Relaxed surfaces of ScHf5N3 (C2/m)

Miller indices refer to the conventional cell with roughly a = 10.0 Å, b = 7.5 Å, c = 8.2 Å, beta = 116.0°. A slab's termination, or an adsorbate's site, needn't be the most stable one. Unless it was free, the lattice is the bulk crystal's, which may come from another functional.

A (001) slab with H added as an adsorbate (1 H, 20 Hf, 12 N and 4 Sc atoms), relaxed in r2SCAN with the first 18 atoms held:
37
Lattice="6.2419 0 0 -1.7311 5.9971 0 0 0 28.7835" pbc="T T F"
N 3.784 1.848 6.725
Sc -1.16 5.568 7.291
N 0.543 4.287 7.377
Hf -0.717 2.487 7.583
Hf 1.923 5.996 7.583
Hf 2.331 2.941 7.678
N 5.436 0.606 8.694
Hf 0.524 4.3 9.755
Hf 0.965 1.191 9.91
N 2.311 2.957 9.928
Hf 3.634 4.739 9.91
Sc 4.078 1.628 10.15
N -0.825 5.316 11.15
Hf 2.208 3.034 12.15
N 4.01 1.678 12.396
Hf -0.902 3.446 12.396
Hf 0.95 5.908 12.396
Hf 5.813 0.322 12.642
N 0.874 4.038 13.641
Sc 3.941 1.729 14.64
N 5.712 0.398 14.862
Hf 0.814 2.17 14.869
Hf 2.653 4.611 14.868
Hf -0.481 5.059 15.08
N 2.577 2.757 16.069
Hf 5.633 0.457 17.125
Hf 2.499 0.901 17.334
Hf 4.344 3.345 17.332
N -0.581 5.133 17.326
Sc 1.224 3.779 17.52
N 4.274 1.481 18.502
Hf -0.611 5.153 19.497
Hf -0.213 2.109 19.718
Hf 2.425 5.622 19.72
Hf 2.934 2.495 19.922
N 1.189 3.804 19.893
H 4.449 1.351 20.945

A (001) slab with H added as an adsorbate (1 H, 20 Hf, 12 N and 4 Sc atoms), relaxed in r2SCAN with the first 18 atoms held:
37
Lattice="6.2419 0 0 -1.7311 5.9971 0 0 0 28.7835" pbc="T T F"
N 3.784 1.848 6.725
Sc -1.16 5.568 7.291
N 0.543 4.287 7.377
Hf -0.717 2.487 7.583
Hf 1.923 5.996 7.583
Hf 2.331 2.941 7.678
N 5.436 0.606 8.694
Hf 0.524 4.3 9.755
Hf 0.965 1.191 9.91
N 2.311 2.957 9.928
Hf 3.634 4.739 9.91
Sc 4.078 1.628 10.15
N -0.825 5.316 11.15
Hf 2.208 3.034 12.15
N 4.01 1.678 12.396
Hf -0.902 3.446 12.396
Hf 0.95 5.908 12.396
Hf 5.813 0.322 12.642
N 0.874 4.037 13.641
Sc 3.942 1.73 14.64
N 5.712 0.398 14.856
Hf 0.816 2.17 14.872
Hf 2.653 4.611 14.872
Hf -0.48 5.057 15.086
N 2.579 2.756 16.069
Hf 5.632 0.459 17.116
Hf 2.493 0.9 17.336
Hf 4.34 3.353 17.336
N -0.584 5.135 17.328
Sc 1.217 3.78 17.528
N 4.277 1.478 18.546
Hf -0.642 5.177 19.521
Hf -0.181 2.112 19.707
Hf 2.431 5.586 19.707
Hf 2.93 2.493 19.899
N 1.159 3.825 19.904
H 5.896 0.261 20.605

A (001) slab with N added as an adsorbate (20 Hf, 13 N and 4 Sc atoms), relaxed in r2SCAN with the first 18 atoms held:
37
Lattice="6.2419 0 0 -1.7311 5.9971 0 0 0 28.7835" pbc="T T F"
N 3.784 1.848 6.725
Sc -1.16 5.568 7.291
N 0.543 4.287 7.377
Hf -0.717 2.487 7.583
Hf 1.923 5.996 7.583
Hf 2.331 2.941 7.678
N 5.436 0.606 8.694
Hf 0.524 4.3 9.755
Hf 0.965 1.191 9.91
N 2.311 2.957 9.928
Hf 3.634 4.739 9.91
Sc 4.078 1.628 10.15
N -0.825 5.316 11.15
Hf 2.208 3.034 12.15
N 4.01 1.678 12.396
Hf -0.902 3.446 12.396
Hf 0.95 5.908 12.396
Hf 5.813 0.322 12.642
N 0.88 4.044 13.642
Sc 3.969 1.76 14.642
Hf 0.84 2.137 14.835
N 5.718 0.401 14.864
Hf 2.621 4.632 14.907
Hf -0.516 5.013 15.083
N 2.573 2.752 16.064
Hf 5.675 0.537 17.119
Hf 2.555 0.824 17.215
N -0.581 5.116 17.335
Hf 4.218 3.4 17.417
Sc 1.106 3.639 17.514
N 4.206 1.371 18.55
Hf -0.566 5.23 19.53
Hf 2.573 5.333 19.624
Hf -0.477 2.194 19.815
Hf 2.703 2.266 19.885
N 1.068 3.731 19.889
N 4.186 3.78 19.966

A (001) slab (20 Hf, 12 N and 4 Sc atoms), relaxed in r2SCAN with the first 18 atoms held:
36
Lattice="6.2419 0 0 -1.7311 5.9971 0 0 0 28.7835" pbc="T T F"
N 3.784 1.848 6.725
Sc -1.16 5.568 7.291
N 0.543 4.287 7.377
Hf -0.717 2.487 7.583
Hf 1.923 5.996 7.583
Hf 2.331 2.941 7.678
N 5.436 0.606 8.694
Hf 0.524 4.3 9.755
Hf 0.965 1.191 9.91
N 2.311 2.957 9.928
Hf 3.634 4.739 9.91
Sc 4.078 1.628 10.15
N -0.825 5.316 11.15
Hf 2.208 3.034 12.15
N 4.01 1.678 12.396
Hf -0.902 3.446 12.396
Hf 0.95 5.908 12.396
Hf 5.813 0.322 12.642
N 0.874 4.036 13.642
Sc 3.943 1.729 14.639
N 5.714 0.395 14.858
Hf 0.816 2.165 14.87
Hf 2.652 4.61 14.871
Hf -0.485 5.055 15.082
N 2.575 2.754 16.067
Hf 5.63 0.458 17.119
Hf 2.494 0.894 17.328
Hf 4.336 3.349 17.332
N -0.582 5.128 17.322
Sc 1.22 3.769 17.538
N 4.269 1.478 18.531
Hf -0.615 5.156 19.511
Hf -0.193 2.09 19.697
Hf 2.446 5.588 19.694
Hf 2.929 2.478 19.917
N 1.183 3.799 19.935

A (10-1) slab with H added as an adsorbate (1 H, 30 Hf, 18 N and 6 Sc atoms), relaxed in r2SCAN with the first 33 atoms held:
55
Lattice="7.5041 0 0 0 9.7674 0 0 0 25.6433" pbc="T T F"
Sc 0 8.116 6.328
Hf 0 4.896 6.417
Hf 0 1.63 6.45
N 3.752 4.883 7.727
N 3.752 8.137 7.72
N 0 0.004 7.816
Hf 2.243 0 7.795
Hf 5.262 0 7.795
N 3.752 1.633 7.76
N 0 3.255 7.838
Hf 2.24 3.269 7.773
Hf 5.264 3.269 7.773
N 0 6.507 7.817
Hf 2.247 6.498 7.78
Hf 5.257 6.498 7.78
Hf 0 8.119 9.33
Sc 0 1.638 9.361
Hf 0 4.887 9.353
Hf 3.752 1.616 10.029
Sc 3.752 4.862 10.04
Hf 3.752 8.167 10.025
Hf 1.532 0.02 11.576
Hf 5.972 0.02 11.576
N 0 1.623 11.572
Hf 1.532 3.227 11.567
N 3.752 3.249 11.568
Hf 5.972 3.227 11.567
N 0 4.869 11.561
Hf 1.541 6.507 11.572
N 3.752 6.507 11.572
Hf 5.963 6.507 11.572
N 0 8.144 11.582
N 3.752 9.764 11.575
Hf 3.752 1.626 13.097
Hf 3.752 4.861 13.106
Sc 3.752 8.143 13.104
Sc 0 1.617 13.786
Hf 0 4.895 13.809
Hf 0 8.118 13.791
N 0 3.245 15.33
Hf 2.24 3.248 15.347
Hf 5.265 3.249 15.347
N 0 6.504 15.333
Hf 2.252 9.745 15.312
Hf 5.253 9.746 15.313
N 0 9.764 15.305
N 3.752 1.619 15.362
N 3.752 4.878 15.423
Hf 2.245 6.52 15.366
Hf 5.26 6.519 15.366
N 3.752 8.132 15.405
Hf 0 1.565 16.737
Sc 0 4.901 16.803
Hf 0 8.178 16.76
H 0.004 9.761 18.029

A (10-1) slab with H added as an adsorbate (1 H, 30 Hf, 18 N and 6 Sc atoms), relaxed in r2SCAN with the first 33 atoms held:
55
Lattice="7.5041 0 0 0 9.7674 0 0 0 25.6433" pbc="T T F"
Sc 0 8.116 6.328
Hf 0 4.896 6.417
Hf 0 1.63 6.45
N 3.752 4.883 7.727
N 3.752 8.137 7.72
N 0 0.004 7.816
Hf 2.243 0 7.795
Hf 5.262 0 7.795
N 3.752 1.633 7.76
N 0 3.255 7.838
Hf 2.24 3.269 7.773
Hf 5.264 3.269 7.773
N 0 6.507 7.817
Hf 2.247 6.498 7.78
Hf 5.257 6.498 7.78
Hf 0 8.119 9.33
Sc 0 1.638 9.361
Hf 0 4.887 9.353
Hf 3.752 1.616 10.029
Sc 3.752 4.862 10.04
Hf 3.752 8.167 10.025
Hf 1.532 0.02 11.576
Hf 5.972 0.02 11.576
N 0 1.623 11.572
Hf 1.532 3.227 11.567
N 3.752 3.249 11.568
Hf 5.972 3.227 11.567
N 0 4.869 11.561
Hf 1.541 6.507 11.572
N 3.752 6.507 11.572
Hf 5.963 6.507 11.572
N 0 8.144 11.582
N 3.752 9.764 11.575
Hf 3.754 1.628 13.101
Hf 3.757 4.862 13.099
Sc 3.757 8.145 13.112
Sc 7.495 1.609 13.779
Hf 7.486 4.897 13.812
Hf 7.495 8.123 13.783
N 7.485 3.235 15.341
Hf 2.233 3.251 15.315
Hf 2.236 6.512 15.332
N 7.484 6.517 15.344
N 7.486 9.759 15.279
N 3.75 1.624 15.378
Hf 5.245 3.254 15.356
N 3.739 4.878 15.415
Hf 5.24 6.513 15.375
N 3.746 8.128 15.425
Hf 2.213 9.743 15.356
Hf 5.244 9.748 15.393
Hf 0.023 1.605 16.7
Hf 0.022 8.144 16.726
Sc 7.48 4.901 16.813
H 1.25 9.754 17.384

A (10-1) slab with H added as an adsorbate (1 H, 30 Hf, 18 N and 6 Sc atoms), relaxed in r2SCAN with the first 33 atoms held:
55
Lattice="7.5041 0 0 0 9.7674 0 0 0 25.6433" pbc="T T F"
Sc 0 8.116 6.328
Hf 0 4.896 6.417
Hf 0 1.63 6.45
N 3.752 4.883 7.727
N 3.752 8.137 7.72
N 0 0.004 7.816
Hf 2.243 0 7.795
Hf 5.262 0 7.795
N 3.752 1.633 7.76
N 0 3.255 7.838
Hf 2.24 3.269 7.773
Hf 5.264 3.269 7.773
N 0 6.507 7.817
Hf 2.247 6.498 7.78
Hf 5.257 6.498 7.78
Hf 0 8.119 9.33
Sc 0 1.638 9.361
Hf 0 4.887 9.353
Hf 3.752 1.616 10.029
Sc 3.752 4.862 10.04
Hf 3.752 8.167 10.025
Hf 1.532 0.02 11.576
Hf 5.972 0.02 11.576
N 0 1.623 11.572
Hf 1.532 3.227 11.567
N 3.752 3.249 11.568
Hf 5.972 3.227 11.567
N 0 4.869 11.561
Hf 1.541 6.507 11.572
N 3.752 6.507 11.572
Hf 5.963 6.507 11.572
N 0 8.144 11.582
N 3.752 9.764 11.575
Hf 3.754 1.628 13.103
Hf 3.758 4.862 13.104
Sc 3.758 8.141 13.107
Sc 7.491 1.607 13.782
Hf 7.495 4.9 13.808
Hf 7.489 8.128 13.789
N 7.477 3.242 15.288
Hf 2.235 6.518 15.32
N 7.486 6.508 15.342
Hf 2.23 9.741 15.334
N 7.484 9.766 15.32
N 3.75 1.607 15.385
Hf 5.238 3.243 15.365
Hf 2.207 3.254 15.357
N 3.75 4.877 15.428
Hf 5.241 6.513 15.377
N 3.745 8.131 15.413
Hf 5.244 9.741 15.383
Hf 0.043 1.629 16.701
Hf 7.492 8.121 16.729
Sc 0.043 4.863 16.803
H 1.351 3.183 17.344

A (10-1) slab with N added as an adsorbate (30 Hf, 19 N and 6 Sc atoms), relaxed in r2SCAN with the first 33 atoms held:
55
Lattice="7.5041 0 0 0 9.7674 0 0 0 25.6433" pbc="T T F"
Sc 0 8.116 6.328
Hf 0 4.896 6.417
Hf 0 1.63 6.45
N 3.752 4.883 7.727
N 3.752 8.137 7.72
N 0 0.004 7.816
Hf 2.243 0 7.795
Hf 5.262 0 7.795
N 3.752 1.633 7.76
N 0 3.255 7.838
Hf 2.24 3.269 7.773
Hf 5.264 3.269 7.773
N 0 6.507 7.817
Hf 2.247 6.498 7.78
Hf 5.257 6.498 7.78
Hf 0 8.119 9.33
Sc 0 1.638 9.361
Hf 0 4.887 9.353
Hf 3.752 1.616 10.029
Sc 3.752 4.862 10.04
Hf 3.752 8.167 10.025
Hf 1.532 0.02 11.576
Hf 5.972 0.02 11.576
N 0 1.623 11.572
Hf 1.532 3.227 11.567
N 3.752 3.249 11.568
Hf 5.972 3.227 11.567
N 0 4.869 11.561
Hf 1.541 6.507 11.572
N 3.752 6.507 11.572
Hf 5.963 6.507 11.572
N 0 8.144 11.582
N 3.752 9.764 11.575
Hf 3.75 1.635 13.105
Hf 3.753 4.86 13.108
Sc 3.751 8.141 13.116
Sc 0.008 1.628 13.805
Hf 7.483 4.898 13.8
Hf 0.011 8.11 13.809
N 7.447 9.764 15.181
Hf 2.223 3.267 15.312
Hf 5.249 3.251 15.342
N 7.483 3.254 15.313
Hf 2.23 6.498 15.329
N 7.482 6.498 15.328
N 3.754 1.613 15.396
N 3.761 4.876 15.433
Hf 5.241 6.509 15.365
N 3.76 8.127 15.442
Hf 5.275 9.746 15.391
Hf 2.235 9.744 15.525
Hf 0.091 1.556 16.817
Sc 0.033 4.894 16.807
Hf 0.093 8.171 16.834
N 1.216 9.757 17.416

A (10-1) slab with N added as an adsorbate (30 Hf, 19 N and 6 Sc atoms), relaxed in r2SCAN with the first 33 atoms held:
55
Lattice="7.5041 0 0 0 9.7674 0 0 0 25.6433" pbc="T T F"
Sc 0 8.116 6.328
Hf 0 4.896 6.417
Hf 0 1.63 6.45
N 3.752 4.883 7.727
N 3.752 8.137 7.72
N 0 0.004 7.816
Hf 2.243 0 7.795
Hf 5.262 0 7.795
N 3.752 1.633 7.76
N 0 3.255 7.838
Hf 2.24 3.269 7.773
Hf 5.264 3.269 7.773
N 0 6.507 7.817
Hf 2.247 6.498 7.78
Hf 5.257 6.498 7.78
Hf 0 8.119 9.33
Sc 0 1.638 9.361
Hf 0 4.887 9.353
Hf 3.752 1.616 10.029
Sc 3.752 4.862 10.04
Hf 3.752 8.167 10.025
Hf 1.532 0.02 11.576
Hf 5.972 0.02 11.576
N 0 1.623 11.572
Hf 1.532 3.227 11.567
N 3.752 3.249 11.568
Hf 5.972 3.227 11.567
N 0 4.869 11.561
Hf 1.541 6.507 11.572
N 3.752 6.507 11.572
Hf 5.963 6.507 11.572
N 0 8.144 11.582
N 3.752 9.764 11.575
Hf 3.746 1.625 13.104
Hf 3.746 4.866 13.107
Sc 3.752 8.144 13.103
Sc 0.02 1.581 13.805
Hf 0.025 4.911 13.817
Hf 7.496 8.123 13.781
N 7.42 3.25 15.185
Hf 5.262 3.237 15.341
Hf 2.245 6.549 15.319
Hf 5.256 6.531 15.341
Hf 2.225 9.725 15.332
N 7.483 9.752 15.316
N 3.751 1.611 15.393
N 7.497 6.489 15.352
N 3.758 8.134 15.404
Hf 5.259 9.735 15.361
Hf 2.233 3.25 15.513
N 3.762 4.882 15.455
Hf 0.016 8.121 16.732
Hf 0.102 1.693 16.836
Sc 0.076 4.782 16.931
N 1.289 3.222 17.38

A (10-1) slab (30 Hf, 18 N and 6 Sc atoms), relaxed in r2SCAN with the first 33 atoms held:
54
Lattice="7.5041 0 0 0 9.7674 0 0 0 25.6433" pbc="T T F"
Sc 0 8.116 6.328
Hf 0 4.896 6.417
Hf 0 1.63 6.45
N 3.752 4.883 7.727
N 3.752 8.137 7.72
N 0 0.004 7.816
Hf 2.243 0 7.795
Hf 5.262 0 7.795
N 3.752 1.633 7.76
N 0 3.255 7.838
Hf 2.24 3.269 7.773
Hf 5.264 3.269 7.773
N 0 6.507 7.817
Hf 2.247 6.498 7.78
Hf 5.257 6.498 7.78
Hf 0 8.119 9.33
Sc 0 1.638 9.361
Hf 0 4.887 9.353
Hf 3.752 1.616 10.029
Sc 3.752 4.862 10.04
Hf 3.752 8.167 10.025
Hf 1.532 0.02 11.576
Hf 5.972 0.02 11.576
N 0 1.623 11.572
Hf 1.532 3.227 11.567
N 3.752 3.249 11.568
Hf 5.972 3.227 11.567
N 0 4.869 11.561
Hf 1.541 6.507 11.572
N 3.752 6.507 11.572
Hf 5.963 6.507 11.572
N 0 8.144 11.582
N 3.752 9.764 11.575
Hf 3.752 1.63 13.096
Hf 3.752 4.862 13.101
Sc 3.752 8.142 13.109
Sc 0.002 1.609 13.78
Hf 0.002 4.894 13.81
Hf 0.002 8.126 13.788
N 0.002 3.244 15.325
Hf 2.245 3.247 15.344
Hf 5.262 3.249 15.343
N 0.002 6.505 15.325
N 0.003 9.759 15.304
N 3.755 1.616 15.369
N 3.752 4.876 15.412
Hf 2.25 6.517 15.362
Hf 5.257 6.515 15.361
N 3.755 8.132 15.418
Hf 2.244 9.746 15.37
Hf 5.266 9.745 15.367
Hf 0.001 1.619 16.692
Hf 0.002 8.119 16.727
Sc 0.001 4.899 16.818

A (001) slab with CO added as an adsorbate (1 C, 20 Hf, 12 N, 1 O and 4 Sc atoms), relaxed in r2SCAN with the first 18 atoms held:
38
Lattice="6.2419 0 0 -1.7311 5.9971 0 0 0 28.7835" pbc="T T F"
N 3.784 1.848 6.725
Sc -1.16 5.568 7.291
N 0.543 4.287 7.377
Hf -0.717 2.487 7.583
Hf 1.923 5.996 7.583
Hf 2.331 2.941 7.678
N 5.436 0.606 8.694
Hf 0.524 4.3 9.755
Hf 0.965 1.191 9.91
N 2.311 2.957 9.928
Hf 3.634 4.739 9.91
Sc 4.078 1.628 10.15
N -0.825 5.316 11.15
Hf 2.208 3.034 12.15
N 4.01 1.678 12.396
Hf -0.902 3.446 12.396
Hf 0.95 5.908 12.396
Hf 5.813 0.322 12.642
N 0.869 4.029 13.64
Sc 3.911 1.685 14.642
Hf 2.704 4.594 14.819
N 5.714 0.399 14.876
Hf 0.782 2.206 14.909
Hf -0.437 5.116 15.081
N 2.583 2.761 16.069
Hf 5.56 0.389 17.132
Hf 4.453 3.313 17.194
N -0.554 5.148 17.312
Hf 2.41 1.037 17.468
Sc 1.34 3.968 17.484
N 4.351 1.593 18.581
Hf -0.705 5.075 19.511
Hf 0.15 2.119 19.553
N 1.235 3.987 19.816
Hf 3.105 2.856 19.931
Hf 2.254 5.868 19.887
C 1.924 0.938 20.194
O 3.065 1.2 21.176

A (001) slab with CO added as an adsorbate (1 C, 20 Hf, 12 N, 1 O and 4 Sc atoms), relaxed in r2SCAN with the first 18 atoms held:
38
Lattice="6.2419 0 0 -1.7311 5.9971 0 0 0 28.7835" pbc="T T F"
N 3.784 1.848 6.725
Sc -1.16 5.568 7.291
N 0.543 4.287 7.377
Hf -0.717 2.487 7.583
Hf 1.923 5.996 7.583
Hf 2.331 2.941 7.678
N 5.436 0.606 8.694
Hf 0.524 4.3 9.755
Hf 0.965 1.191 9.91
N 2.311 2.957 9.928
Hf 3.634 4.739 9.91
Sc 4.078 1.628 10.15
N -0.825 5.316 11.15
Hf 2.208 3.034 12.15
N 4.01 1.678 12.396
Hf -0.902 3.446 12.396
Hf 0.95 5.908 12.396
Hf 5.813 0.322 12.642
N 0.882 4.044 13.644
Sc 3.971 1.764 14.641
Hf 0.848 2.133 14.827
N 5.72 0.398 14.871
Hf 2.618 4.631 14.902
Hf -0.519 5.012 15.077
N 2.573 2.745 16.071
Hf 5.668 0.527 17.119
Hf 2.565 0.816 17.214
N -0.588 5.121 17.336
Hf 4.206 3.407 17.433
Sc 1.114 3.642 17.509
N 4.208 1.386 18.536
Hf -0.51 5.255 19.536
N 1.023 3.731 19.733
Hf 2.559 5.329 19.701
Hf -0.445 2.178 19.783
Hf 2.716 2.263 19.952
C 4.341 3.736 20.329
O 3.23 3.943 21.169

A (10-1) slab with CO added as an adsorbate (1 C, 30 Hf, 18 N, 1 O and 6 Sc atoms), relaxed in r2SCAN with the first 33 atoms held:
56
Lattice="7.5041 0 0 0 9.7674 0 0 0 25.6433" pbc="T T F"
Sc 0 8.116 6.328
Hf 0 4.896 6.417
Hf 0 1.63 6.45
N 3.752 4.883 7.727
N 3.752 8.137 7.72
N 0 0.004 7.816
Hf 2.243 0 7.795
Hf 5.262 0 7.795
N 3.752 1.633 7.76
N 0 3.255 7.838
Hf 2.24 3.269 7.773
Hf 5.264 3.269 7.773
N 0 6.507 7.817
Hf 2.247 6.498 7.78
Hf 5.257 6.498 7.78
Hf 0 8.119 9.33
Sc 0 1.638 9.361
Hf 0 4.887 9.353
Hf 3.752 1.616 10.029
Sc 3.752 4.862 10.04
Hf 3.752 8.167 10.025
Hf 1.532 0.02 11.576
Hf 5.972 0.02 11.576
N 0 1.623 11.572
Hf 1.532 3.227 11.567
N 3.752 3.249 11.568
Hf 5.972 3.227 11.567
N 0 4.869 11.561
Hf 1.541 6.507 11.572
N 3.752 6.507 11.572
Hf 5.963 6.507 11.572
N 0 8.144 11.582
N 3.752 9.764 11.575
Hf 3.745 1.622 13.094
Hf 3.749 4.868 13.097
Sc 3.752 8.144 13.096
Sc 0.003 1.594 13.798
Hf 0 4.906 13.817
Hf 0.014 8.122 13.784
N 3.764 1.584 15.334
Hf 5.228 3.235 15.339
N 7.427 3.251 15.258
Hf 2.252 6.536 15.333
Hf 5.267 6.53 15.33
Hf 2.244 9.731 15.337
Hf 5.276 9.738 15.346
N 0.002 9.763 15.33
Hf 2.201 3.263 15.442
N 3.776 4.911 15.387
N 0.014 6.489 15.378
N 3.756 8.134 15.386
Hf 7.494 8.134 16.732
Hf 0.027 1.71 16.784
Sc 7.495 4.795 16.914
C 1.599 3.273 17.433
O 0.547 3.219 18.27

A (10-1) slab with CO added as an adsorbate (1 C, 30 Hf, 18 N, 1 O and 6 Sc atoms), relaxed in r2SCAN with the first 33 atoms held:
56
Lattice="7.5041 0 0 0 9.7674 0 0 0 25.6433" pbc="T T F"
Sc 0 8.116 6.328
Hf 0 4.896 6.417
Hf 0 1.63 6.45
N 3.752 4.883 7.727
N 3.752 8.137 7.72
N 0 0.004 7.816
Hf 2.243 0 7.795
Hf 5.262 0 7.795
N 3.752 1.633 7.76
N 0 3.255 7.838
Hf 2.24 3.269 7.773
Hf 5.264 3.269 7.773
N 0 6.507 7.817
Hf 2.247 6.498 7.78
Hf 5.257 6.498 7.78
Hf 0 8.119 9.33
Sc 0 1.638 9.361
Hf 0 4.887 9.353
Hf 3.752 1.616 10.029
Sc 3.752 4.862 10.04
Hf 3.752 8.167 10.025
Hf 1.532 0.02 11.576
Hf 5.972 0.02 11.576
N 0 1.623 11.572
Hf 1.532 3.227 11.567
N 3.752 3.249 11.568
Hf 5.972 3.227 11.567
N 0 4.869 11.561
Hf 1.541 6.507 11.572
N 3.752 6.507 11.572
Hf 5.963 6.507 11.572
N 0 8.144 11.582
N 3.752 9.764 11.575
Hf 3.747 1.634 13.095
Hf 3.749 4.863 13.095
Sc 3.747 8.139 13.106
Sc 0.007 1.629 13.797
Hf 0.015 4.898 13.81
Hf 0.007 8.108 13.8
N 3.769 1.645 15.337
Hf 2.254 3.267 15.315
Hf 5.277 3.255 15.325
Hf 2.257 6.5 15.339
Hf 5.27 6.509 15.34
Hf 5.24 9.744 15.339
N 7.443 9.763 15.254
N 0.009 3.238 15.357
N 3.757 4.874 15.402
N 0.008 6.51 15.359
N 3.774 8.098 15.388
Hf 2.213 9.742 15.45
Hf 0.003 1.531 16.789
Sc 0.003 4.9 16.811
Hf 0.01 8.199 16.811
C 1.598 -0.001 17.444
O 0.518 9.763 18.27

A (001) slab with OH added as an adsorbate (1 H, 20 Hf, 12 N, 1 O and 4 Sc atoms), relaxed in r2SCAN with the first 18 atoms held:
38
Lattice="6.2419 0 0 -1.7311 5.9971 0 0 0 28.7835" pbc="T T F"
N 3.784 1.848 6.725
Sc -1.16 5.568 7.291
N 0.543 4.287 7.377
Hf -0.717 2.487 7.583
Hf 1.923 5.996 7.583
Hf 2.331 2.941 7.678
N 5.436 0.606 8.694
Hf 0.524 4.3 9.755
Hf 0.965 1.191 9.91
N 2.311 2.957 9.928
Hf 3.634 4.739 9.91
Sc 4.078 1.628 10.15
N -0.825 5.316 11.15
Hf 2.208 3.034 12.15
N 4.01 1.678 12.396
Hf -0.902 3.446 12.396
Hf 0.95 5.908 12.396
Hf 5.813 0.322 12.642
N 0.873 4.038 13.64
Sc 3.94 1.731 14.643
N 5.715 0.397 14.863
Hf 0.816 2.171 14.865
Hf 2.652 4.612 14.865
Hf -0.481 5.058 15.082
N 2.578 2.756 16.073
Hf 5.627 0.462 17.135
Hf 4.332 3.348 17.348
N -0.585 5.135 17.31
Hf 2.496 0.909 17.351
Sc 1.215 3.783 17.503
N 4.27 1.485 18.522
Hf -0.621 5.159 19.476
Hf -0.18 2.105 19.711
Hf 2.438 5.59 19.715
Hf 2.899 2.521 19.949
N 1.181 3.809 19.855
O 4.417 1.375 21.078
H 4.542 1.28 22.026

A (001) slab with OH added as an adsorbate (1 H, 20 Hf, 12 N, 1 O and 4 Sc atoms), relaxed in r2SCAN with the first 18 atoms held:
38
Lattice="6.2419 0 0 -1.7311 5.9971 0 0 0 28.7835" pbc="T T F"
N 1.187 3.802 6.34
Hf 2.936 2.486 6.356
Hf -0.185 2.092 6.581
Hf 2.45 5.594 6.581
Hf -0.613 5.156 6.766
N 4.271 1.482 7.744
Sc 1.222 3.776 8.736
Hf 2.495 0.897 8.946
Hf 4.341 3.351 8.946
N -0.579 5.131 8.956
Hf 5.632 0.459 9.157
N 2.575 2.758 10.192
Hf -0.482 5.057 11.205
N 5.71 0.4 11.42
Hf 0.814 2.166 11.402
Hf 2.656 4.615 11.402
Sc 3.943 1.729 11.642
N 0.873 4.038 12.642
Hf 5.805 0.318 13.648
N 4.015 1.674 13.878
Hf -0.897 3.45 13.882
Hf 0.942 5.912 13.879
Hf 2.206 3.053 14.127
N -0.833 5.323 15.126
Sc 4.081 1.624 16.071
Hf 0.964 1.222 16.362
N 2.339 2.954 16.416
Hf 3.631 4.732 16.404
Hf 0.509 4.307 16.537
N 5.44 0.634 17.609
Hf 5.463 2.519 18.739
Hf 2.255 2.903 18.65
Hf 1.946 5.969 18.681
N 0.537 4.319 18.927
Sc -1.105 5.671 19.001
N 3.728 1.799 19.568
O 0.715 1.6 20.054
H 0.722 1.782 21

A (10-1) slab with OH added as an adsorbate (1 H, 30 Hf, 18 N, 1 O and 6 Sc atoms), relaxed in r2SCAN with the first 33 atoms held:
56
Lattice="7.5041 0 0 0 9.7674 0 0 0 25.6433" pbc="T T F"
Sc 0 8.116 6.328
Hf 0 4.896 6.417
Hf 0 1.63 6.45
N 3.752 4.883 7.727
N 3.752 8.137 7.72
N 0 0.004 7.816
Hf 2.243 0 7.795
Hf 5.262 0 7.795
N 3.752 1.633 7.76
N 0 3.255 7.838
Hf 2.24 3.269 7.773
Hf 5.264 3.269 7.773
N 0 6.507 7.817
Hf 2.247 6.498 7.78
Hf 5.257 6.498 7.78
Hf 0 8.119 9.33
Sc 0 1.638 9.361
Hf 0 4.887 9.353
Hf 3.752 1.616 10.029
Sc 3.752 4.862 10.04
Hf 3.752 8.167 10.025
Hf 1.532 0.02 11.576
Hf 5.972 0.02 11.576
N 0 1.623 11.572
Hf 1.532 3.227 11.567
N 3.752 3.249 11.568
Hf 5.972 3.227 11.567
N 0 4.869 11.561
Hf 1.541 6.507 11.572
N 3.752 6.507 11.572
Hf 5.963 6.507 11.572
N 0 8.144 11.582
N 3.752 9.764 11.575
Hf 3.752 1.62 13.096
Hf 3.752 4.861 13.106
Sc 3.752 8.145 13.1
Sc 0 1.616 13.793
Hf 0 4.895 13.807
Hf 0 8.116 13.794
N 0 3.25 15.328
N 0 6.499 15.333
Hf 2.261 9.744 15.26
Hf 5.242 9.744 15.262
N 3.752 1.628 15.362
Hf 2.24 3.246 15.353
Hf 5.264 3.246 15.353
N 3.751 4.877 15.423
Hf 2.243 6.521 15.368
Hf 5.26 6.521 15.368
N 3.751 8.127 15.398
N 0 9.762 15.354
Hf 0 1.59 16.751
Sc 7.503 4.899 16.8
Hf 0 8.157 16.771
O 0.006 0 18.209
H 0.019 0.003 19.168

A (10-1) slab with OH added as an adsorbate (1 H, 30 Hf, 18 N, 1 O and 6 Sc atoms), relaxed in r2SCAN with the first 33 atoms held:
56
Lattice="7.5041 0 0 0 9.7674 0 0 0 25.6433" pbc="T T F"
Sc 0 8.116 6.328
Hf 0 4.896 6.417
Hf 0 1.63 6.45
N 3.752 4.883 7.727
N 3.752 8.137 7.72
N 0 0.004 7.816
Hf 2.243 0 7.795
Hf 5.262 0 7.795
N 3.752 1.633 7.76
N 0 3.255 7.838
Hf 2.24 3.269 7.773
Hf 5.264 3.269 7.773
N 0 6.507 7.817
Hf 2.247 6.498 7.78
Hf 5.257 6.498 7.78
Hf 0 8.119 9.33
Sc 0 1.638 9.361
Hf 0 4.887 9.353
Hf 3.752 1.616 10.029
Sc 3.752 4.862 10.04
Hf 3.752 8.167 10.025
Hf 1.532 0.02 11.576
Hf 5.972 0.02 11.576
N 0 1.623 11.572
Hf 1.532 3.227 11.567
N 3.752 3.249 11.568
Hf 5.972 3.227 11.567
N 0 4.869 11.561
Hf 1.541 6.507 11.572
N 3.752 6.507 11.572
Hf 5.963 6.507 11.572
N 0 8.144 11.582
N 3.752 9.764 11.575
Hf 3.752 1.636 13.097
Hf 3.752 4.856 13.096
Sc 3.752 8.141 13.115
Sc -0.001 1.599 13.798
Hf 0 4.906 13.814
Hf 0 8.122 13.784
Hf 2.258 3.25 15.254
Hf 5.245 3.251 15.254
N 0 9.753 15.315
N 3.752 1.603 15.361
N 0 3.246 15.358
N 3.752 4.88 15.415
N 0 6.51 15.353
Hf 2.246 6.515 15.365
Hf 5.258 6.515 15.365
N 3.752 8.134 15.427
Hf 2.239 9.748 15.376
Hf 5.265 9.748 15.376
Hf 0 8.131 16.725
Hf -0.001 1.662 16.771
Sc -0.001 4.854 16.866
O 7.502 3.194 18.22
H 7.503 3.169 19.179
